Relaxed point defects in GaO2Zn2N (P63mc)

Each is one defect in a periodic cell, named by the atoms that it adds and removes. Nearby atoms may have rearranged, and its site needn't be the most stable one. Unless it was free, the lattice is the bulk crystal's, which may come from another functional.

N in place of one Zn atom (Ga18N19O36Zn35, charge -3), loosely relaxed in r2SCAN:
108
Lattice="9.6175 0 0 4.8087 8.329 0 0 0 15.6912" pbc="T T T"
Ga 6.365 1.841 -0.001
Ga 12.794 7.365 -0.001
O 3.164 1.838 1.917
O 6.374 1.843 1.946
O 9.597 1.833 1.928
O 4.781 4.607 1.941
O 8.007 4.615 1.932
O 11.193 4.589 1.918
O 6.402 7.392 1.934
O 9.589 7.382 1.939
O 12.801 7.368 1.946
Zn 4.764 0.907 2.631
Zn 7.982 0.902 2.625
Zn 6.394 3.698 2.644
Zn 11.187 6.439 2.632
Zn 4.799 6.457 2.646
Zn 1.577 0.91 2.662
Zn 3.181 3.68 2.658
Zn 9.597 3.676 2.664
Zn 7.995 6.459 2.672
O 4.786 0.919 4.548
O 7.997 0.916 4.546
O 11.204 6.463 4.548
O 1.589 0.923 4.579
O 3.211 3.706 4.578
O 6.408 3.727 4.561
O 9.608 3.693 4.58
O 4.827 6.464 4.562
O 8.024 6.484 4.588
Zn 6.386 1.864 5.302
Zn 12.82 7.378 5.304
Zn 3.202 1.849 5.356
Zn 9.593 1.838 5.356
Zn 4.813 4.631 5.379
Zn 8.013 4.634 5.362
Zn 11.216 4.628 5.358
Zn 6.415 7.401 5.361
Zn 9.636 7.415 5.369
N 6.382 1.887 7.247
N 12.84 7.363 7.25
N 9.583 1.832 7.317
N 3.195 1.857 7.31
N 8.012 4.641 7.326
N 11.219 4.616 7.313
N 6.422 7.396 7.325
N 9.65 7.423 7.334
N 4.817 4.632 7.362
Ga 7.956 0.894 7.832
Ga 1.586 0.932 7.907
Ga 4.821 0.957 7.947
Ga 3.199 3.698 7.882
Ga 6.426 3.693 7.906
Ga 9.613 3.684 7.909
Ga 4.809 6.495 7.906
Ga 8.047 6.498 7.895
Ga 11.255 6.475 7.946
O 7.448 0.608 9.557
O 1.638 0.875 9.747
O 9.591 3.772 9.749
O 4.685 0.973 9.801
O 3.225 3.713 9.806
O 6.478 3.742 9.837
O 11.211 6.361 9.804
O 4.872 6.512 9.837
O 8.093 6.529 9.814
Zn 3.112 1.845 10.52
Zn 4.821 4.631 10.502
Zn 11.173 4.559 10.517
Zn 8.117 4.708 10.507
Zn 6.522 7.462 10.506
Zn 9.849 7.541 10.454
Zn 7.272 2.109 10.74
Zn 13.445 7.999 10.736
N 8.914 1.439 11.741
O 10.156 2.154 12.111
O 9.589 7.386 12.432
O 3.238 1.862 12.482
O 6.31 1.862 12.53
O 4.824 4.635 12.459
O 8.003 4.625 12.474
O 11.247 4.646 12.48
O 12.781 7.304 12.533
O 6.406 7.391 12.473
Zn 1.623 0.927 13.12
Zn 4.782 0.894 13.133
Zn 3.214 3.705 13.131
Zn 9.631 3.711 13.113
Zn 8.012 6.475 13.146
Zn 11.178 6.466 13.135
Zn 6.396 3.682 13.166
Zn 4.786 6.473 13.166
Zn 7.92 0.869 13.26
N 1.568 0.906 15.15
N 9.587 3.675 15.146
N 4.775 0.902 15.188
N 7.972 0.899 15.235
N 3.19 3.69 15.169
N 6.389 3.692 15.198
N 4.791 6.46 15.197
N 7.994 6.464 15.173
N 11.187 6.455 15.188
Ga 3.173 1.838 15.656
Ga 9.588 1.83 15.672
Ga 4.786 4.612 15.69
Ga 7.996 4.613 15.674
Ga 11.194 4.6 15.656
Ga 6.391 7.389 15.677
Ga 9.594 7.386 15.687

N in place of one Zn atom (Ga18N19O36Zn35, charge +2, atomic moments summing to 0.8 μB), loosely relaxed in r2SCAN:
108
Lattice="9.6175 0 0 4.8087 8.329 0 0 0 15.6912" pbc="T T T"
Ga 3.194 1.84 0.01
Ga 8.005 4.616 0.013
Ga 11.212 4.618 0.01
Ga 6.403 7.395 0.012
Ga 9.61 7.398 0.002
O 6.367 1.838 1.933
O 4.801 4.619 1.929
O 12.794 7.367 1.933
O 3.152 1.829 1.995
O 9.552 1.809 1.986
O 8.023 4.601 2.008
O 11.177 4.585 1.995
O 6.396 7.415 2.007
O 9.596 7.387 1.952
Zn 1.538 0.935 2.574
Zn 4.792 0.903 2.643
Zn 9.598 3.633 2.582
Zn 3.214 3.703 2.618
Zn 6.38 3.673 2.622
Zn 4.771 6.459 2.622
Zn 11.197 6.469 2.641
Zn 7.937 0.877 2.681
Zn 8.009 6.47 2.654
O 7.811 0.806 4.555
O 4.689 0.898 4.583
O 3.226 3.712 4.564
O 6.4 3.689 4.567
O 11.138 6.386 4.582
O 4.794 6.472 4.567
O 7.979 6.455 4.609
O 1.255 1.261 4.983
O 9.731 3.234 4.981
Zn 6.376 1.824 5.288
Zn 4.818 4.631 5.335
Zn 9.606 7.396 5.343
Zn 12.784 7.384 5.288
Zn 3.297 1.955 5.391
Zn 7.873 4.634 5.378
Zn 11.356 4.653 5.391
Zn 6.35 7.272 5.376
N 9.876 2 5.567
N 9.744 1.924 6.981
N 6.432 1.882 7.29
N 4.838 4.641 7.325
N 8.027 4.648 7.326
N 6.437 7.4 7.325
N 9.643 7.416 7.333
N 12.862 7.402 7.29
N 3.263 1.885 7.35
N 11.28 4.656 7.35
Ga 8.004 0.917 7.721
Ga 1.711 0.901 7.811
Ga 9.653 3.804 7.812
Ga 4.859 0.929 7.873
Ga 3.255 3.728 7.917
Ga 6.425 3.711 7.874
Ga 4.825 6.48 7.874
Ga 8.052 6.497 7.885
Ga 11.25 6.516 7.873
O 1.6 0.959 9.714
O 8.099 0.973 9.653
O 9.646 3.681 9.715
O 4.843 0.938 9.795
O 3.233 3.716 9.827
O 6.442 3.715 9.792
O 4.837 6.496 9.792
O 8.036 6.49 9.803
O 11.25 6.499 9.795
Zn 3.228 1.853 10.518
Zn 6.474 1.853 10.481
Zn 9.646 1.866 10.532
Zn 4.845 4.647 10.535
Zn 8.054 4.628 10.516
Zn 11.235 4.643 10.519
Zn 6.433 7.436 10.516
Zn 9.644 7.417 10.532
Zn 12.857 7.455 10.481
O 3.195 1.844 12.443
O 6.42 1.843 12.411
O 9.619 1.848 12.445
O 8.024 4.621 12.441
O 11.212 4.617 12.444
O 6.416 7.41 12.441
O 12.823 7.409 12.411
O 4.809 4.624 12.459
O 9.613 7.398 12.456
Zn 1.602 0.919 13.197
Zn 4.81 0.927 13.171
Zn 8.006 0.917 13.176
Zn 3.2 3.694 13.185
Zn 6.417 3.69 13.173
Zn 9.615 3.699 13.198
Zn 4.805 6.484 13.172
Zn 8.008 6.47 13.192
Zn 11.224 6.473 13.171
N 1.584 0.919 15.207
N 4.792 0.92 15.178
N 7.996 0.911 15.173
N 3.196 3.691 15.197
N 6.409 3.693 15.179
N 9.608 3.688 15.207
N 4.804 6.48 15.178
N 8.003 6.466 15.205
N 11.207 6.463 15.178
Ga 6.396 1.841 15.689
Ga 9.586 1.832 15.689
Ga 4.805 4.625 15.67
Ga 12.808 7.39 15.689

N in place of one Zn atom (Ga18N19O36Zn35, charge -2, atomic moments summing to 0.8 μB), loosely relaxed in r2SCAN:
108
Lattice="9.6175 0 0 4.8087 8.329 0 0 0 15.6912" pbc="T T T"
Ga 4.779 4.609 0.012
Ga 7.991 4.617 0.005
Ga 11.194 4.598 0.001
Ga 6.391 7.388 0.005
Ga 9.583 7.385 0.013
O 3.177 1.844 1.938
O 6.393 1.839 1.934
O 9.598 1.836 1.905
O 4.785 4.609 1.948
O 8.011 4.623 1.944
O 11.203 4.598 1.94
O 6.408 7.398 1.944
O 9.594 7.386 1.947
O 12.806 7.386 1.938
Zn 4.781 0.911 2.643
Zn 7.999 0.913 2.639
Zn 6.4 3.695 2.642
Zn 4.801 6.465 2.644
Zn 11.196 6.453 2.645
Zn 1.577 0.92 2.665
Zn 3.186 3.685 2.68
Zn 9.601 3.675 2.666
Zn 8 6.467 2.688
O 1.624 0.939 4.582
O 4.82 0.93 4.56
O 8.037 0.937 4.557
O 3.23 3.715 4.598
O 6.442 3.744 4.559
O 9.639 3.714 4.582
O 4.861 6.482 4.561
O 8.058 6.505 4.606
O 11.229 6.483 4.561
Zn 6.417 1.883 5.29
Zn 12.853 7.391 5.29
Zn 3.236 1.855 5.366
Zn 9.641 1.866 5.354
Zn 4.84 4.644 5.359
Zn 8.047 4.65 5.364
Zn 11.24 4.649 5.366
Zn 6.445 7.423 5.364
Zn 9.669 7.434 5.392
N 6.431 1.907 7.237
N 12.883 7.386 7.237
N 3.248 1.868 7.333
N 9.642 1.864 7.318
N 4.852 4.646 7.34
N 8.059 4.663 7.334
N 11.257 4.651 7.333
N 6.46 7.424 7.335
N 9.686 7.443 7.373
Ga 8.021 0.925 7.782
Ga 1.628 0.958 7.924
Ga 4.883 0.982 7.942
Ga 3.238 3.718 7.867
Ga 6.464 3.718 7.864
Ga 9.657 3.706 7.924
Ga 4.849 6.506 7.862
Ga 8.073 6.515 7.902
Ga 11.304 6.511 7.937
O 7.54 0.644 9.506
O 1.703 0.91 9.774
O 4.843 1.025 9.847
O 3.252 3.728 9.799
O 6.467 3.747 9.802
O 9.647 3.813 9.773
O 4.868 6.493 9.802
O 8.089 6.534 9.83
O 11.32 6.456 9.848
Zn 3.2 1.861 10.491
Zn 4.845 4.638 10.489
Zn 11.227 4.609 10.495
Zn 8.105 4.66 10.487
Zn 6.46 7.48 10.486
Zn 9.775 7.501 10.453
Zn 6.845 1.979 10.636
Zn 13.081 7.648 10.623
N 8.821 1.403 11.588
O 9.816 1.979 12.368
O 4.79 4.611 12.444
O 9.578 7.379 12.433
O 3.169 1.85 12.46
O 6.261 1.852 12.537
O 7.956 4.622 12.451
O 11.203 4.596 12.463
O 12.747 7.25 12.535
O 6.371 7.365 12.451
Zn 1.623 0.865 13.135
Zn 3.187 3.689 13.149
Zn 9.57 3.766 13.137
Zn 7.983 6.467 13.145
Zn 7.771 0.768 13.188
Zn 4.708 0.883 13.165
Zn 6.368 3.693 13.184
Zn 4.783 6.438 13.184
Zn 11.127 6.407 13.177
N 1.573 0.904 15.155
N 4.769 0.903 15.191
N 7.975 0.898 15.159
N 3.183 3.686 15.172
N 6.386 3.692 15.199
N 9.585 3.687 15.156
N 4.789 6.46 15.199
N 7.988 6.463 15.167
N 11.179 6.452 15.198
Ga 9.585 1.832 15.649
Ga 3.169 1.837 15.689
Ga 6.371 1.837 15.684
Ga 12.792 7.37 15.69

N in place of one Ga atom (Ga17N19O36Zn36, charge +2), loosely relaxed in r2SCAN:
108
Lattice="9.6175 0 0 4.8087 8.329 0 0 0 15.6912" pbc="T T T"
Ga 3.188 1.927 0.049
Ga 6.429 1.929 0.049
Ga 4.808 4.627 0.028
Ga 7.957 4.581 0.049
Ga 11.28 4.574 0.049
Ga 6.341 7.377 0.047
Ga 12.896 7.379 0.047
Ga 9.622 7.407 0.059
O 3.182 1.83 1.927
O 6.427 1.832 1.929
O 4.803 4.621 1.943
O 8.028 4.615 1.929
O 11.194 4.613 1.928
O 6.409 7.417 1.928
O 12.817 7.422 1.927
O 9.613 7.399 1.965
O 9.615 1.847 2.082
Zn 1.544 0.947 2.717
Zn 4.804 0.92 2.688
Zn 8.064 0.95 2.716
Zn 9.609 3.636 2.718
Zn 3.191 3.689 2.694
Zn 6.413 3.69 2.695
Zn 4.802 6.481 2.694
Zn 8.01 6.473 2.689
Zn 11.216 6.473 2.687
O 1.617 0.916 4.645
O 4.81 0.928 4.604
O 8.002 0.917 4.644
O 3.206 3.701 4.605
O 6.41 3.702 4.606
O 9.617 3.717 4.645
O 4.809 6.476 4.605
O 8.014 6.477 4.605
O 11.223 6.477 4.603
Zn 3.213 1.851 5.363
Zn 6.409 1.852 5.364
Zn 9.619 1.852 5.359
Zn 4.81 4.628 5.359
Zn 8.013 4.633 5.363
Zn 11.224 4.633 5.362
Zn 6.417 7.399 5.363
Zn 9.62 7.404 5.358
Zn 12.823 7.4 5.362
N 3.206 1.85 7.361
N 9.611 1.847 7.372
N 6.405 1.851 7.362
N 4.805 4.626 7.361
N 8.009 4.626 7.361
N 11.218 4.628 7.36
N 6.412 7.399 7.361
N 9.614 7.401 7.361
N 12.82 7.397 7.361
Ga 1.605 0.922 7.861
Ga 4.806 0.924 7.875
Ga 8.004 0.919 7.863
Ga 3.2 3.7 7.869
Ga 6.41 3.701 7.87
Ga 9.615 3.705 7.862
Ga 4.808 6.48 7.869
Ga 8.013 6.475 7.875
Ga 11.218 6.476 7.874
O 1.62 0.915 9.823
O 4.809 0.926 9.834
O 7.997 0.915 9.826
O 3.196 3.696 9.829
O 6.421 3.697 9.83
O 9.617 3.722 9.824
O 4.809 6.488 9.829
O 8.016 6.479 9.834
O 11.22 6.478 9.833
Zn 9.619 1.852 10.391
Zn 3.212 1.85 10.51
Zn 6.404 1.851 10.51
Zn 4.809 4.627 10.466
Zn 8.013 4.634 10.51
Zn 11.223 4.634 10.51
Zn 6.417 7.399 10.51
Zn 9.619 7.404 10.514
Zn 12.82 7.397 10.509
O 9.611 1.847 12.367
O 4.803 4.622 12.419
O 3.194 1.836 12.486
O 6.415 1.84 12.488
O 8.022 4.624 12.486
O 11.203 4.624 12.486
O 6.413 7.411 12.486
O 9.615 7.402 12.467
O 12.816 7.41 12.487
Zn 1.566 0.939 13.044
Zn 8.039 0.938 13.033
Zn 9.612 3.662 13.043
Zn 3.218 3.707 13.134
Zn 6.387 3.712 13.137
Zn 4.806 6.45 13.136
Zn 4.805 0.908 13.187
Zn 8.023 6.483 13.182
Zn 11.203 6.483 13.185
N 3.222 3.71 15.134
N 6.396 3.715 15.138
N 4.81 6.458 15.137
N 4.811 0.933 15.196
N 1.2 1.164 15.186
N 8.42 1.161 15.197
N 9.621 3.233 15.186
N 8.015 6.48 15.192
N 11.225 6.476 15.194
N 9.615 1.851 15.308

N in place of one Ga atom (Ga17N19O36Zn36, charge -2), loosely relaxed in r2SCAN:
108
Lattice="9.6175 0 0 4.8087 8.329 0 0 0 15.6912" pbc="T T T"
Ga 4.812 4.521 0.028
Ga 8.059 4.657 0.009
Ga 11.181 4.659 0.005
Ga 6.365 7.316 0.029
Ga 12.892 7.299 0.048
Ga 9.622 7.449 0.014
N 9.656 1.168 0.128
O 3.14 1.826 1.918
O 6.44 1.819 1.915
O 4.805 4.571 1.977
O 7.99 4.676 1.967
O 11.232 4.67 1.963
O 6.391 7.389 1.957
O 9.612 7.418 1.962
O 12.837 7.377 1.969
Zn 4.787 0.961 2.61
Zn 1.545 0.912 2.667
Zn 8.012 0.894 2.687
Zn 3.163 3.672 2.654
Zn 6.445 3.664 2.65
Zn 9.611 3.78 2.663
Zn 4.811 6.429 2.675
Zn 8.009 6.505 2.68
Zn 11.207 6.498 2.678
O 9.583 1.913 2.805
O 4.795 0.945 4.558
O 3.202 3.711 4.598
O 6.407 3.706 4.595
O 4.806 6.465 4.608
O 8.007 6.508 4.611
O 11.215 6.506 4.609
O 1.68 0.879 4.658
O 7.913 0.871 4.674
O 9.615 3.863 4.673
Zn 9.606 1.893 5.088
Zn 3.214 1.86 5.339
Zn 6.377 1.858 5.343
Zn 4.807 4.619 5.339
Zn 9.614 7.436 5.323
Zn 7.986 4.667 5.351
Zn 11.241 4.668 5.354
Zn 6.402 7.4 5.354
Zn 12.826 7.388 5.356
N 9.609 1.864 7.225
N 3.207 1.86 7.338
N 6.394 1.86 7.339
N 4.804 4.628 7.34
N 7.995 4.642 7.347
N 6.401 7.399 7.35
N 9.613 7.41 7.329
N 12.821 7.397 7.35
N 11.228 4.639 7.351
Ga 1.579 0.942 7.796
Ga 8.021 0.94 7.794
Ga 9.61 3.7 7.797
Ga 4.803 0.93 7.866
Ga 3.203 3.704 7.869
Ga 6.406 3.704 7.868
Ga 4.803 6.477 7.871
Ga 8.01 6.489 7.866
Ga 11.216 6.486 7.867
O 1.595 0.933 9.746
O 8.019 0.933 9.744
O 9.618 3.729 9.742
O 4.807 0.933 9.799
O 3.207 3.701 9.802
O 6.411 3.702 9.8
O 4.808 6.471 9.807
O 8.017 6.497 9.8
O 11.22 6.497 9.801
Zn 9.615 1.88 10.443
Zn 3.188 1.844 10.52
Zn 6.43 1.844 10.519
Zn 4.811 4.62 10.529
Zn 8.023 4.633 10.499
Zn 11.213 4.633 10.499
Zn 6.408 7.427 10.507
Zn 9.618 7.417 10.53
Zn 12.828 7.431 10.514
O 9.613 1.923 12.355
O 8.003 4.657 12.418
O 11.241 4.659 12.419
O 6.395 7.406 12.436
O 12.849 7.41 12.445
O 3.175 1.822 12.459
O 6.451 1.82 12.455
O 4.815 4.589 12.456
O 9.622 7.41 12.457
Zn 1.504 0.946 13.164
Zn 4.815 0.942 13.194
Zn 8.113 0.947 13.197
Zn 3.182 3.688 13.184
Zn 6.446 3.683 13.188
Zn 9.619 3.722 13.227
Zn 4.812 6.443 13.188
Zn 8.008 6.488 13.188
Zn 11.234 6.49 13.189
N 9.621 3.889 15.129
N 1.233 0.831 15.168
N 8.468 0.79 15.208
N 4.803 0.976 15.196
N 3.168 3.703 15.183
N 6.456 3.704 15.188
N 4.821 6.352 15.187
N 8.005 6.554 15.186
N 11.247 6.561 15.189
Ga 6.566 1.848 15.662
Ga 3.06 1.854 15.67

N in place of one Ga atom (Ga17N19O36Zn36, charge +1, atomic moments summing to 0.8 μB), loosely relaxed in r2SCAN:
108
Lattice="9.6175 0 0 4.8087 8.329 0 0 0 15.6912" pbc="T T T"
Ga 3.152 1.908 0.043
Ga 6.46 1.908 0.043
Ga 4.809 4.628 0.03
Ga 7.989 4.559 0.043
Ga 11.244 4.553 0.043
Ga 6.342 7.416 0.042
Ga 9.618 7.407 0.04
Ga 12.895 7.416 0.042
O 3.184 1.833 1.938
O 6.422 1.832 1.937
O 8.026 4.615 1.94
O 11.197 4.615 1.939
O 6.408 7.417 1.939
O 12.814 7.419 1.938
O 4.802 4.622 1.953
O 9.612 7.398 1.959
O 9.612 1.846 2.176
Zn 1.559 0.941 2.724
Zn 4.802 0.921 2.676
Zn 8.045 0.941 2.724
Zn 3.191 3.69 2.687
Zn 6.414 3.689 2.685
Zn 9.61 3.654 2.724
Zn 4.801 6.483 2.685
Zn 8.007 6.472 2.677
Zn 11.215 6.471 2.677
O 4.808 0.927 4.6
O 3.207 3.702 4.605
O 6.409 3.702 4.604
O 4.808 6.474 4.604
O 8.013 6.477 4.601
O 11.221 6.476 4.6
O 1.625 0.912 4.661
O 7.993 0.912 4.661
O 9.617 3.726 4.661
Zn 9.618 1.851 5.341
Zn 9.618 7.404 5.348
Zn 3.217 1.853 5.36
Zn 6.402 1.853 5.359
Zn 4.809 4.627 5.354
Zn 8.008 4.635 5.359
Zn 11.228 4.635 5.36
Zn 6.415 7.393 5.359
Zn 12.821 7.394 5.359
N 6.404 1.85 7.355
N 9.615 1.847 7.36
N 3.205 1.852 7.357
N 4.807 4.624 7.355
N 8.007 4.629 7.355
N 11.219 4.626 7.356
N 6.409 7.394 7.355
N 9.616 7.403 7.35
N 12.819 7.396 7.355
Ga 1.605 0.918 7.855
Ga 4.805 0.925 7.87
Ga 8.007 0.92 7.854
Ga 3.203 3.701 7.868
Ga 6.411 3.698 7.868
Ga 9.613 3.705 7.855
Ga 4.805 6.477 7.868
Ga 8.014 6.477 7.869
Ga 11.218 6.475 7.87
O 1.622 0.916 9.805
O 4.81 0.926 9.821
O 7.999 0.917 9.804
O 3.202 3.7 9.821
O 6.418 3.7 9.821
O 9.619 3.722 9.805
O 4.81 6.484 9.821
O 8.017 6.48 9.82
O 11.222 6.479 9.821
Zn 9.62 1.852 10.403
Zn 3.21 1.849 10.513
Zn 6.413 1.849 10.512
Zn 4.811 4.628 10.489
Zn 8.019 4.632 10.511
Zn 11.22 4.632 10.513
Zn 6.418 7.405 10.512
Zn 9.62 7.405 10.513
Zn 12.822 7.406 10.513
O 9.614 1.847 12.344
O 4.804 4.624 12.435
O 3.194 1.835 12.473
O 6.418 1.836 12.472
O 8.025 4.624 12.47
O 11.201 4.624 12.472
O 6.415 7.413 12.47
O 9.615 7.402 12.459
O 12.815 7.415 12.472
Zn 1.554 0.947 13.105
Zn 8.056 0.948 13.108
Zn 9.612 3.647 13.104
Zn 3.207 3.702 13.146
Zn 6.4 3.703 13.146
Zn 4.806 6.466 13.147
Zn 4.806 0.916 13.185
Zn 8.017 6.479 13.182
Zn 11.211 6.479 13.185
N 3.218 3.709 15.148
N 6.4 3.711 15.149
N 4.81 6.465 15.15
N 4.809 0.938 15.196
N 1.241 1.139 15.153
N 8.377 1.135 15.157
N 9.621 3.28 15.152
N 8.01 6.474 15.193
N 11.227 6.473 15.196
N 9.615 1.85 15.379

N in place of one Ga atom (Ga17N19O36Zn36, charge -1, atomic moments summing to 0.7 μB), loosely relaxed in r2SCAN:
108
Lattice="9.6175 0 0 4.8087 8.329 0 0 0 15.6912" pbc="T T T"
Ga 3.066 1.861 0.014
Ga 6.551 1.856 0.011
Ga 4.811 4.525 0.025
Ga 8.059 4.66 0.005
Ga 11.177 4.664 -0.001
Ga 6.351 7.349 0.027
Ga 12.886 7.344 0.028
Ga 9.618 7.436 0.016
N 9.62 1.287 0.079
O 3.156 1.816 1.929
O 6.455 1.812 1.926
O 4.806 4.566 1.966
O 7.989 4.665 1.956
O 11.236 4.667 1.951
O 6.386 7.394 1.953
O 9.614 7.409 1.957
O 12.843 7.391 1.953
Zn 4.805 0.943 2.624
Zn 1.582 0.896 2.722
Zn 8.034 0.895 2.714
Zn 3.164 3.673 2.664
Zn 6.443 3.667 2.665
Zn 9.615 3.772 2.666
Zn 4.806 6.429 2.676
Zn 8.005 6.496 2.677
Zn 11.22 6.496 2.677
O 9.616 1.9 2.793
O 4.807 0.941 4.562
O 3.207 3.704 4.6
O 6.407 3.701 4.601
O 4.807 6.458 4.606
O 8.01 6.501 4.607
O 11.221 6.502 4.607
O 1.692 0.874 4.694
O 7.925 0.874 4.688
O 9.617 3.854 4.671
Zn 9.617 1.89 5.109
Zn 4.809 4.616 5.347
Zn 9.617 7.428 5.327
Zn 3.233 1.858 5.355
Zn 6.385 1.855 5.355
Zn 7.991 4.661 5.354
Zn 11.243 4.663 5.354
Zn 6.405 7.384 5.361
Zn 12.829 7.385 5.361
N 9.613 1.857 7.242
N 4.805 4.625 7.348
N 9.615 7.408 7.337
N 3.211 1.856 7.352
N 6.396 1.855 7.352
N 7.996 4.638 7.352
N 11.227 4.635 7.353
N 6.404 7.391 7.356
N 12.823 7.394 7.357
Ga 1.586 0.933 7.795
Ga 8.022 0.934 7.798
Ga 9.611 3.696 7.795
Ga 4.804 0.927 7.876
Ga 3.203 3.701 7.868
Ga 6.407 3.701 7.87
Ga 4.805 6.474 7.871
Ga 8.013 6.485 7.868
Ga 11.218 6.483 7.867
O 9.616 3.729 9.744
O 1.6 0.926 9.754
O 4.809 0.934 9.821
O 8.016 0.925 9.757
O 3.209 3.693 9.81
O 6.409 3.692 9.811
O 4.809 6.465 9.813
O 8.018 6.496 9.806
O 11.217 6.496 9.805
Zn 9.617 1.879 10.412
Zn 3.184 1.84 10.518
Zn 6.434 1.84 10.521
Zn 4.81 4.618 10.523
Zn 8.022 4.633 10.487
Zn 11.214 4.633 10.485
Zn 6.408 7.418 10.501
Zn 9.618 7.41 10.526
Zn 12.829 7.417 10.502
O 9.611 1.932 12.331
O 7.991 4.656 12.41
O 11.234 4.655 12.408
O 6.387 7.406 12.436
O 12.843 7.404 12.437
O 3.165 1.822 12.467
O 6.448 1.82 12.47
O 4.806 4.587 12.455
O 9.614 7.414 12.456
Zn 1.49 0.944 13.139
Zn 8.119 0.94 13.145
Zn 4.804 0.934 13.193
Zn 3.17 3.697 13.178
Zn 6.438 3.696 13.18
Zn 9.611 3.727 13.212
Zn 4.806 6.441 13.184
Zn 8.003 6.485 13.186
Zn 11.224 6.484 13.182
N 1.233 0.894 15.144
N 9.619 3.875 15.116
N 8.394 0.874 15.15
N 4.808 0.972 15.197
N 3.164 3.692 15.175
N 6.456 3.689 15.177
N 4.812 6.365 15.183
N 7.989 6.563 15.181
N 11.248 6.566 15.176

Zn in place of one O atom (Ga18N18O35Zn37, charge +2), relaxed in r2SCAN:
108
Lattice="9.6175 0 0 4.8087 8.329 0 0 0 15.6912" pbc="T T T"
Ga 9.619 1.853 0.031
Ga 4.809 4.628 0.031
Ga 9.619 7.406 0.031
Ga 3.222 1.866 0.071
Ga 6.4 1.866 0.068
Ga 7.996 4.634 0.074
Ga 11.244 4.635 0.073
Ga 6.409 7.385 0.072
Ga 12.83 7.385 0.069
O 3.203 1.847 1.985
O 6.411 1.847 1.983
O 9.616 1.849 1.956
O 4.807 4.624 1.955
O 8.014 4.624 1.987
O 11.217 4.624 1.986
O 6.41 7.403 1.986
O 9.616 7.401 1.952
O 12.822 7.403 1.983
Zn 1.593 0.927 2.698
Zn 4.807 0.91 2.681
Zn 8.019 0.927 2.696
Zn 3.214 3.704 2.683
Zn 6.398 3.704 2.683
Zn 9.616 3.689 2.699
Zn 4.806 6.462 2.683
Zn 8.022 6.481 2.682
Zn 11.208 6.482 2.681
O 1.596 0.932 4.634
O 4.813 0.916 4.603
O 8.028 0.932 4.632
O 3.218 3.708 4.606
O 6.406 3.709 4.606
O 9.621 3.692 4.635
O 4.813 6.469 4.605
O 8.028 6.485 4.605
O 11.215 6.485 4.604
Zn 3.227 1.862 5.31
Zn 6.4 1.863 5.31
Zn 8.003 4.64 5.312
Zn 11.24 4.64 5.31
Zn 6.417 7.386 5.311
Zn 9.622 7.406 5.349
Zn 12.828 7.387 5.311
Zn 9.621 1.853 5.358
Zn 4.813 4.629 5.352
N 3.223 1.857 7.313
N 6.394 1.861 7.313
N 4.807 4.623 7.349
N 7.996 4.637 7.316
N 11.236 4.635 7.314
N 6.411 7.378 7.314
N 9.616 7.402 7.347
N 12.824 7.378 7.314
N 9.618 1.848 7.446
Ga 1.674 0.88 7.768
Ga 7.944 0.882 7.768
Ga 3.209 3.701 7.85
Ga 9.616 3.782 7.769
Ga 4.81 0.922 7.852
Ga 6.407 3.703 7.852
Ga 4.81 6.469 7.852
Ga 8.016 6.478 7.854
Ga 11.218 6.477 7.852
Zn 9.625 1.852 9.691
O 1.667 0.89 9.762
O 4.815 0.923 9.8
O 7.962 0.894 9.76
O 3.207 3.702 9.8
O 6.419 3.703 9.802
O 9.62 3.772 9.764
O 4.814 6.483 9.801
O 8.023 6.483 9.8
O 11.222 6.484 9.799
Zn 3.228 1.86 10.483
Zn 6.402 1.86 10.486
Zn 4.813 4.629 10.504
Zn 8.004 4.642 10.492
Zn 11.24 4.642 10.484
Zn 6.419 7.386 10.494
Zn 9.623 7.406 10.508
Zn 12.827 7.389 10.488
Zn 9.632 1.878 12.134
O 3.21 1.854 12.434
O 6.407 1.855 12.436
O 4.808 4.625 12.446
O 8.006 4.633 12.438
O 11.228 4.631 12.434
O 6.41 7.395 12.439
O 12.827 7.396 12.437
O 9.619 7.405 12.458
Zn 4.811 0.928 13.199
Zn 3.218 3.707 13.206
Zn 6.397 3.711 13.206
Zn 4.81 6.458 13.207
Zn 8.013 6.48 13.202
Zn 11.226 6.481 13.2
Zn 1.888 0.759 13.325
Zn 7.747 0.77 13.318
Zn 9.617 4.054 13.332
N 1.614 0.921 15.228
N 4.811 0.932 15.189
N 8.007 0.921 15.225
N 3.206 3.701 15.194
N 6.415 3.703 15.195
N 9.62 3.717 15.23
N 4.812 6.482 15.195
N 8.014 6.477 15.192
N 11.225 6.477 15.19
